Relaxed surfaces of Y7Mg2H10 (I4/mmm)

Miller indices refer to the conventional cell with roughly a = 3.7 Å, c = 42.2 Å. A slab's termination, or an adsorbate's site, needn't be the most stable one. Unless it was free, the lattice is the bulk crystal's, which may come from another functional.

A (001) slab (10 H, 2 Mg and 7 Y atoms), relaxed in r2SCAN with the first 9 atoms held:
19
Lattice="3.7094 0 0 0 3.7094 0 0 0 34.1899" pbc="T T F"
Y 0 0 12.714
Mg 1.855 1.855 14.778
Y 0 0 16.837
H 1.855 0 18.087
H 0 1.855 18.087
Y 1.855 1.855 19.357
H 1.855 0 20.659
H 0 1.855 20.659
Y 0 0 21.961
Y 0 0 7.723
H 1.855 0 8.911
H 0 1.855 8.911
Y 1.855 1.855 10.212
H 1.855 0 11.484
H 0 1.855 11.484
H 1.855 0 23.253
H 0 1.855 23.253
Y 1.855 1.855 24.497
Mg 0 0 26.599

A (001) slab (10 H, 2 Mg and 7 Y atoms), relaxed in r2SCAN with the first 9 atoms held:
19
Lattice="3.7094 0 0 0 3.7094 0 0 0 34.1944" pbc="T T F"
Y 0 0 12.774
H 1.855 0 14.044
H 0 1.855 14.044
Y 1.855 1.855 15.294
Mg 0 0 17.353
Y 1.855 1.855 19.416
H 1.855 0 20.663
H 0 1.855 20.663
Y 0 0 21.949
Y 0 0 7.722
H 1.855 0 8.913
H 0 1.855 8.913
Y 1.855 1.855 10.192
H 1.855 0 11.482
H 0 1.855 11.482
H 1.855 0 23.262
H 0 1.855 23.262
Y 1.855 1.855 24.514
Mg 0 0 26.636

A (109) slab (40 H, 8 Mg and 28 Y atoms), relaxed in r2SCAN:
76
Lattice="3.7094 0 0 -1.8547 26.7895 0 0 0 25.7579" pbc="T T F"
H 1.855 6.309 7.64
H 0 21.228 7.734
H 0 9.387 7.831
H 1.855 24.285 7.782
H 1.855 12.44 7.902
Mg 0 1.335 8.297
Y 1.855 4.181 8.379
Mg 1.855 16.287 8.409
Y 0 19.135 8.539
Y 0 7.232 8.619
Y 1.855 22.213 8.687
Y 0 25.315 8.68
Y 1.855 10.381 8.82
Y 0 13.476 8.791
H 0 5.091 9.084
H 1.855 20.067 9.207
H 1.855 8.238 9.328
H 0 23.222 9.337
H 0 11.383 9.46
H 1.855 3.932 10.535
H 0 18.926 10.685
H 0 7.091 10.787
H 1.855 22.068 10.859
H 1.855 10.248 10.979
Y 1.855 1.771 11.081
Y 0 16.758 11.193
Mg 1.855 25.791 11.313
Y 0 4.907 11.352
Mg 1.855 13.976 11.427
Y 1.855 19.909 11.514
Y 1.855 8.091 11.61
Y 0 23.038 11.593
Y 0 11.227 11.725
H 0 2.713 11.924
H 1.855 17.697 12.038
H 1.855 5.901 12.193
H 0 20.919 12.349
H 0 9.089 12.454
H 1.855 1.522 13.304
H 0 16.481 13.409
H 0 4.709 13.565
H 1.855 19.704 13.72
H 1.855 7.898 13.834
Y 0 26.173 14.033
Y 0 2.52 14.147
Y 0 14.362 14.164
Y 1.855 17.491 14.244
Mg 1.855 23.424 14.331
Y 1.855 5.703 14.406
Mg 1.855 11.609 14.445
Y 0 20.642 14.565
Y 0 8.84 14.677
H 0 0.363 14.779
H 1.855 15.332 14.899
H 1.855 3.519 14.971
H 0 18.474 15.073
H 0 6.678 15.223
H 0 26.017 16.298
H 0 2.372 16.43
H 0 14.178 16.421
H 1.855 17.333 16.551
H 1.855 5.519 16.674
Y 0 0.229 16.938
Y 0 23.925 16.966
Y 1.855 3.379 17.139
Y 0 12.085 17.078
Y 1.855 15.188 17.071
Y 0 18.265 17.219
Mg 1.855 21.113 17.349
Y 0 6.43 17.378
Mg 1.855 9.276 17.46
H 1.855 1.224 17.927
H 1.855 24.96 17.856
H 1.855 13.115 17.976
H 0 16.173 18.023
H 0 4.302 18.117

A (107) slab (40 H, 8 Mg and 28 Y atoms), relaxed in r2SCAN with the first 28 atoms held:
76
Lattice="3.7094 0 0 -1.8547 24.6496 0 0 0 28.2459" pbc="T T F"
Y 0 19.567 11.946
H 1.855 13.046 12.269
Mg 1.855 16.836 12.435
H 0 23.789 12.38
H 0 9.883 12.491
H 1.855 20.626 12.602
H 1.855 6.72 12.713
Y 0 14.108 12.927
Y 1.855 10.99 13.177
Y 0 7.799 13.382
Y 1.855 4.68 13.631
H 0 12.069 13.845
H 1.855 22.812 13.956
Mg 0 1.953 14.123
H 1.855 8.906 14.067
H 0 19.649 14.179
H 0 5.743 14.29
Y 0 23.871 14.613
Y 1.855 20.742 14.856
Y 0 17.613 15.099
H 1.855 11.092 15.422
H 0 21.835 15.533
H 0 7.929 15.644
Mg 1.855 14.882 15.588
H 1.855 18.672 15.755
H 1.855 4.766 15.866
Y 0 12.155 16.08
Y 1.855 9.036 16.33
H 0 2.198 7.638
H 0 23.643 7.852
Y 1.855 3.225 8.541
Y 0 0.105 8.668
Y 0 21.635 8.901
H 1.855 14.896 9.047
H 1.855 1.175 9.216
Mg 1.855 18.798 9.205
H 0 11.778 9.28
H 1.855 22.662 9.427
H 1.855 8.642 9.508
Y 0 16.024 9.844
Y 1.855 12.9 10.129
Y 0 9.724 10.338
Y 1.855 6.587 10.506
H 0 13.984 10.661
H 0 0.141 10.836
H 1.855 10.824 10.895
Mg 0 3.908 11.04
H 0 7.641 11.077
H 0 21.633 11.057
Y 1.855 1.182 11.472
Y 1.855 22.715 11.73
Y 0 5.851 16.534
Y 1.855 2.721 16.778
H 0 10.107 16.985
H 1.855 20.906 17.122
Mg 0 0.026 17.22
H 1.855 6.944 17.207
H 0 3.777 17.413
H 0 17.73 17.354
Y 0 21.938 17.802
Y 1.855 18.852 17.927
Y 0 15.706 18.169
H 1.855 9.12 18.603
H 0 19.874 18.6
H 0 5.951 18.815
Mg 1.855 12.944 18.793
H 1.855 2.786 19.038
H 1.855 16.817 18.984
Y 0 10.13 19.157
Y 1.855 7.053 19.371
Y 0 3.864 19.566
Y 1.855 0.713 19.805
H 0 8.125 20.202
H 1.855 4.985 20.424
Mg 1.855 22.598 20.477
H 0 1.822 20.602

A (105) slab (30 H, 6 Mg and 21 Y atoms), relaxed in r2SCAN:
57
Lattice="3.7094 0 0 -1.8547 22.9139 0 0 0 25.8039" pbc="T T F"
Mg 1.855 11.279 7.573
H 1.855 7.394 7.977
H 1.855 17.423 8.302
H 0 4.321 8.638
Y 0 8.641 8.579
H 0 14.372 9.049
Y 0 18.576 9.044
H 1.855 1.241 9.254
Y 1.855 5.551 9.325
Y 1.855 15.474 9.608
H 0 6.71 9.685
Y 0 2.422 9.952
H 0 16.655 10.018
Y 0 12.41 10.097
H 1.855 3.591 10.376
Y 0 22.216 10.473
H 1.855 13.512 10.661
H 0 0.425 10.929
Mg 1.855 9.724 11.03
H 1.855 5.95 11.441
Mg 1.855 19.631 11.41
H 1.855 15.847 11.757
Y 0 7.081 11.919
H 0 2.838 12.065
Y 0 17.009 12.241
H 0 12.694 12.326
Y 1.855 4.029 12.63
H 0 22.589 12.631
Y 1.855 13.907 12.902
Y 0 0.87 13.174
H 0 5.224 13.173
H 0 15.119 13.478
Y 0 10.804 13.563
H 1.855 2.061 13.739
Y 0 20.732 13.885
H 1.855 11.966 14.047
Mg 1.855 8.182 14.394
H 1.855 21.863 14.363
Mg 1.855 18.089 14.774
H 1.855 4.474 14.875
H 1.855 14.301 15.142
Y 0 5.597 15.331
H 0 1.308 15.428
Y 0 15.403 15.707
H 0 11.158 15.786
Y 1.855 2.477 15.852
H 0 21.104 16.119
Y 1.855 12.34 16.196
Y 1.855 22.262 16.478
H 0 3.658 16.55
Y 0 9.237 16.76
H 0 13.441 16.755
H 1.855 0.578 17.166
Y 0 19.172 17.225
H 1.855 10.39 17.502
H 1.855 20.419 17.827
Mg 1.855 16.534 18.231
